Relaxed structures from a DFT study of CHCHC(O)CHC adsorbed on Ru(0001)

They can include metastable forms and reference structures, such as a clean host or a free molecule. Learned potentials proposed many of the starting structures, and made any amorphous part.

A slab (C5H3ORu64), relaxed in rev-vdW-DF2 with the first 32 atoms held:
73
Lattice="10.8425 0 0 -5.4212 9.3898 0 0 0 22.5" pbc="T T F"
Ru 0 1.565 6
Ru 2.711 1.565 6
Ru 5.421 1.565 6
Ru 8.132 1.565 6
Ru -1.355 3.912 6
Ru 1.355 3.912 6
Ru 4.066 3.912 6
Ru 6.777 3.912 6
Ru -2.711 6.26 6
Ru 0 6.26 6
Ru 2.711 6.26 6
Ru 5.421 6.26 6
Ru -4.066 8.607 6
Ru -1.355 8.607 6
Ru 1.355 8.607 6
Ru 4.066 8.607 6
Ru 1.355 0.783 8.138
Ru 4.066 0.783 8.138
Ru 6.777 0.783 8.138
Ru 9.487 0.783 8.138
Ru 0 3.13 8.138
Ru 2.711 3.13 8.138
Ru 5.421 3.13 8.138
Ru 8.132 3.13 8.138
Ru -1.355 5.477 8.138
Ru 1.355 5.477 8.138
Ru 4.066 5.477 8.138
Ru 6.777 5.477 8.138
Ru -2.711 7.825 8.138
Ru 0 7.825 8.138
Ru 2.711 7.825 8.138
Ru 5.421 7.825 8.138
Ru 8.111 1.563 10.239
Ru 1.333 8.617 10.237
Ru 0.021 1.563 10.256
Ru 2.715 1.563 10.279
Ru 5.432 1.552 10.265
Ru -1.357 3.908 10.282
Ru 1.361 3.9 10.268
Ru 4.075 3.908 10.279
Ru 6.781 3.911 10.283
Ru 2.719 6.234 10.25
Ru -2.705 6.26 10.268
Ru 0.005 6.269 10.278
Ru 5.434 6.265 10.282
Ru -4.063 8.598 10.285
Ru -1.344 8.601 10.273
Ru 4.092 8.607 10.263
Ru 1.388 0.794 12.325
Ru 4.057 0.801 12.334
Ru 9.541 0.818 12.33
Ru 2.712 3.127 12.33
Ru 5.4 3.125 12.332
Ru 0.043 3.152 12.317
Ru 1.357 5.427 12.315
Ru 4.074 5.439 12.321
Ru -1.34 5.499 12.336
Ru 6.795 5.471 12.331
Ru -2.68 7.82 12.339
Ru 2.732 7.769 12.284
Ru 8.136 3.171 12.373
Ru -0.045 7.79 12.438
Ru 5.413 7.819 12.437
Ru 6.769 0.807 12.524
C 1.362 8.528 13.671
C 8.164 1.514 13.854
H 8.104 2.583 14.287
C 2.456 7.96 14.404
C 3.755 8.652 14.42
C 9.209 0.73 14.453
O 4.876 7.98 14.526
H 2.382 7.028 14.973
H 9.979 1.174 15.092

A slab (C5H3ORu64), relaxed in rev-vdW-DF2 with the first 32 atoms held:
73
Lattice="10.8425 0 0 -5.4212 9.3898 0 0 0 22.5" pbc="T T F"
Ru 0 1.565 6
Ru 2.711 1.565 6
Ru 5.421 1.565 6
Ru 8.132 1.565 6
Ru -1.355 3.912 6
Ru 1.355 3.912 6
Ru 4.066 3.912 6
Ru 6.777 3.912 6
Ru -2.711 6.26 6
Ru 0 6.26 6
Ru 2.711 6.26 6
Ru 5.421 6.26 6
Ru -4.066 8.607 6
Ru -1.355 8.607 6
Ru 1.355 8.607 6
Ru 4.066 8.607 6
Ru 1.355 0.783 8.138
Ru 4.066 0.783 8.138
Ru 6.777 0.783 8.138
Ru 9.487 0.783 8.138
Ru 0 3.13 8.138
Ru 2.711 3.13 8.138
Ru 5.421 3.13 8.138
Ru 8.132 3.13 8.138
Ru -1.355 5.477 8.138
Ru 1.355 5.477 8.138
Ru 4.066 5.477 8.138
Ru 6.777 5.477 8.138
Ru -2.711 7.825 8.138
Ru 0 7.825 8.138
Ru 2.711 7.825 8.138
Ru 5.421 7.825 8.138
Ru 1.378 3.896 10.241
Ru 4.071 3.895 10.246
Ru 0.004 1.558 10.271
Ru 2.718 1.562 10.265
Ru 5.42 1.564 10.27
Ru 8.136 1.563 10.265
Ru -1.345 3.905 10.279
Ru 6.773 3.908 10.274
Ru -2.699 6.259 10.271
Ru 0.003 6.26 10.267
Ru 2.71 6.259 10.284
Ru 5.435 6.264 10.268
Ru -4.062 8.604 10.275
Ru -1.347 8.597 10.276
Ru 1.361 8.6 10.271
Ru 4.069 8.606 10.276
Ru 1.366 0.749 12.329
Ru 4.059 0.749 12.33
Ru 6.771 0.794 12.334
Ru 9.482 0.784 12.329
Ru 8.105 3.13 12.327
Ru -1.388 5.492 12.323
Ru 6.817 5.499 12.322
Ru -2.708 7.826 12.325
Ru -0.001 7.838 12.329
Ru 5.432 7.842 12.327
Ru 2.712 7.859 12.334
Ru -0.03 3.114 12.364
Ru 5.478 3.103 12.411
Ru 1.332 5.527 12.4
Ru 4.095 5.545 12.358
Ru 2.69 3.095 12.48
C 4.115 3.888 13.644
C 1.369 3.895 13.808
H 0.414 3.286 14.178
C 4.092 4.987 14.531
C 1.527 5.083 14.584
H 4.987 5.272 15.093
C 2.84 5.582 15.084
H 0.693 5.436 15.2
O 2.885 6.462 15.94

A slab (C5H3ORu64), relaxed in rev-vdW-DF2 with the first 32 atoms held:
73
Lattice="10.8425 0 0 -5.4212 9.3898 0 0 0 22.5" pbc="T T F"
Ru 0 1.565 6
Ru 2.711 1.565 6
Ru 5.421 1.565 6
Ru 8.132 1.565 6
Ru -1.355 3.912 6
Ru 1.355 3.912 6
Ru 4.066 3.912 6
Ru 6.777 3.912 6
Ru -2.711 6.26 6
Ru 0 6.26 6
Ru 2.711 6.26 6
Ru 5.421 6.26 6
Ru -4.066 8.607 6
Ru -1.355 8.607 6
Ru 1.355 8.607 6
Ru 4.066 8.607 6
Ru 1.355 0.783 8.138
Ru 4.066 0.783 8.138
Ru 6.777 0.783 8.138
Ru 9.487 0.783 8.138
Ru 0 3.13 8.138
Ru 2.711 3.13 8.138
Ru 5.421 3.13 8.138
Ru 8.132 3.13 8.138
Ru -1.355 5.477 8.138
Ru 1.355 5.477 8.138
Ru 4.066 5.477 8.138
Ru 6.777 5.477 8.138
Ru -2.711 7.825 8.138
Ru 0 7.825 8.138
Ru 2.711 7.825 8.138
Ru 5.421 7.825 8.138
Ru 1.362 3.886 10.232
Ru 1.38 8.602 10.242
Ru 0.015 1.571 10.279
Ru 2.714 1.569 10.282
Ru 5.439 1.555 10.285
Ru 8.137 1.559 10.287
Ru -1.348 3.901 10.284
Ru 4.061 3.9 10.28
Ru 6.785 3.908 10.268
Ru -2.713 6.258 10.269
Ru -0.016 6.263 10.257
Ru 2.733 6.269 10.257
Ru 5.437 6.258 10.273
Ru -4.058 8.59 10.282
Ru -1.355 8.601 10.265
Ru 4.079 8.603 10.25
Ru 1.363 0.73 12.333
Ru 4.037 0.807 12.332
Ru 9.527 0.8 12.329
Ru 5.4 3.129 12.338
Ru 8.133 3.1 12.336
Ru 1.382 5.507 12.298
Ru 4.115 5.508 12.322
Ru 6.76 5.463 12.325
Ru -2.726 7.841 12.327
Ru 5.398 7.822 12.33
Ru 6.774 0.799 12.367
Ru -0.065 3.077 12.421
Ru 2.776 3.091 12.428
Ru -1.381 5.481 12.37
Ru -0.02 7.84 12.366
Ru 2.737 7.797 12.402
C 1.351 3.892 13.609
C 1.437 8.262 13.926
C 1.377 5.098 14.405
O -1.003 5.53 14.385
C 0.232 6.005 14.385
H 1.53 9.282 14.401
C 0.373 7.479 14.499
H 2.27 5.394 14.963
H -0.339 7.95 15.187

A slab (C5H3ORu64), relaxed in rev-vdW-DF2 with the first 32 atoms held:
73
Lattice="10.8425 0 0 -5.4212 9.3898 0 0 0 22.5" pbc="T T F"
Ru 0 1.565 6
Ru 2.711 1.565 6
Ru 5.421 1.565 6
Ru 8.132 1.565 6
Ru -1.355 3.912 6
Ru 1.355 3.912 6
Ru 4.066 3.912 6
Ru 6.777 3.912 6
Ru -2.711 6.26 6
Ru 0 6.26 6
Ru 2.711 6.26 6
Ru 5.421 6.26 6
Ru -4.066 8.607 6
Ru -1.355 8.607 6
Ru 1.355 8.607 6
Ru 4.066 8.607 6
Ru 1.355 0.783 8.138
Ru 4.066 0.783 8.138
Ru 6.777 0.783 8.138
Ru 9.487 0.783 8.138
Ru 0 3.13 8.138
Ru 2.711 3.13 8.138
Ru 5.421 3.13 8.138
Ru 8.132 3.13 8.138
Ru -1.355 5.477 8.138
Ru 1.355 5.477 8.138
Ru 4.066 5.477 8.138
Ru 6.777 5.477 8.138
Ru -2.711 7.825 8.138
Ru 0 7.825 8.138
Ru 2.711 7.825 8.138
Ru 5.421 7.825 8.138
Ru 1.371 3.877 10.248
Ru 2.722 6.271 10.246
Ru -1.358 8.603 10.245
Ru 8.14 1.546 10.273
Ru 0.003 1.558 10.277
Ru 2.716 1.565 10.295
Ru 5.425 1.556 10.282
Ru -1.339 3.9 10.268
Ru 4.07 3.887 10.264
Ru 6.776 3.904 10.266
Ru -2.701 6.256 10.271
Ru -0.002 6.274 10.252
Ru 5.434 6.265 10.253
Ru -4.054 8.604 10.284
Ru 1.36 8.604 10.253
Ru 4.068 8.608 10.252
Ru 1.352 0.761 12.332
Ru 4.087 0.752 12.334
Ru 6.794 0.796 12.342
Ru 9.474 0.801 12.341
Ru -0.025 3.102 12.32
Ru 5.455 3.098 12.328
Ru 8.133 3.127 12.325
Ru 1.302 5.446 12.294
Ru -1.394 5.458 12.318
Ru 4.132 5.471 12.338
Ru 6.816 5.459 12.312
Ru -2.682 7.807 12.326
Ru 2.709 3.136 12.423
Ru 0.032 7.84 12.43
Ru 5.442 7.851 12.362
Ru 2.73 7.805 12.579
C 1.29 6.985 13.75
C 4.037 6.971 13.927
C 2.602 4.942 14.42
C 1.351 5.726 14.428
H 4.913 7.549 14.368
O 2.578 3.635 14.516
C 3.883 5.654 14.475
H 0.51 5.311 14.993
H 4.653 5.194 15.104

A slab (C5H3ORu64), relaxed in rev-vdW-DF2 with the first 32 atoms held:
73
Lattice="10.8425 0 0 -5.4212 9.3898 0 0 0 22.5" pbc="T T F"
Ru 0 1.565 6
Ru 2.711 1.565 6
Ru 5.421 1.565 6
Ru 8.132 1.565 6
Ru -1.355 3.912 6
Ru 1.355 3.912 6
Ru 4.066 3.912 6
Ru 6.777 3.912 6
Ru -2.711 6.26 6
Ru 0 6.26 6
Ru 2.711 6.26 6
Ru 5.421 6.26 6
Ru -4.066 8.607 6
Ru -1.355 8.607 6
Ru 1.355 8.607 6
Ru 4.066 8.607 6
Ru 1.355 0.783 8.138
Ru 4.066 0.783 8.138
Ru 6.777 0.783 8.138
Ru 9.487 0.783 8.138
Ru 0 3.13 8.138
Ru 2.711 3.13 8.138
Ru 5.421 3.13 8.138
Ru 8.132 3.13 8.138
Ru -1.355 5.477 8.138
Ru 1.355 5.477 8.138
Ru 4.066 5.477 8.138
Ru 6.777 5.477 8.138
Ru -2.711 7.825 8.138
Ru 0 7.825 8.138
Ru 2.711 7.825 8.138
Ru 5.421 7.825 8.138
Ru 5.415 1.568 10.243
Ru 6.768 3.901 10.239
Ru 0.008 1.562 10.272
Ru 2.724 1.561 10.267
Ru 8.142 1.568 10.288
Ru -1.344 3.909 10.268
Ru 1.357 3.91 10.276
Ru 4.073 3.902 10.264
Ru 0.007 6.246 10.271
Ru -2.708 6.256 10.279
Ru 2.719 6.257 10.276
Ru 5.425 6.259 10.273
Ru -4.057 8.604 10.265
Ru -1.348 8.613 10.274
Ru 1.363 8.591 10.269
Ru 4.077 8.603 10.274
Ru 1.374 0.779 12.336
Ru 9.522 0.764 12.332
Ru 0.019 3.124 12.328
Ru 2.695 3.148 12.332
Ru -1.314 5.497 12.323
Ru 1.363 5.474 12.327
Ru 4.041 5.479 12.329
Ru -2.691 7.848 12.331
Ru 0.003 7.775 12.322
Ru 2.727 7.808 12.327
Ru 5.431 7.827 12.329
Ru 4.018 0.747 12.416
Ru 6.824 0.725 12.356
Ru 8.193 3.128 12.399
Ru 6.787 5.507 12.361
Ru 5.409 3.161 12.483
C 5.383 1.531 13.648
C 6.764 3.904 13.813
H 6.715 5.034 14.18
C 6.351 0.997 14.529
C 7.716 3.171 14.585
H 6.155 0.077 15.087
C 7.498 1.78 15.076
H 8.439 3.716 15.201
O 8.246 1.294 15.921
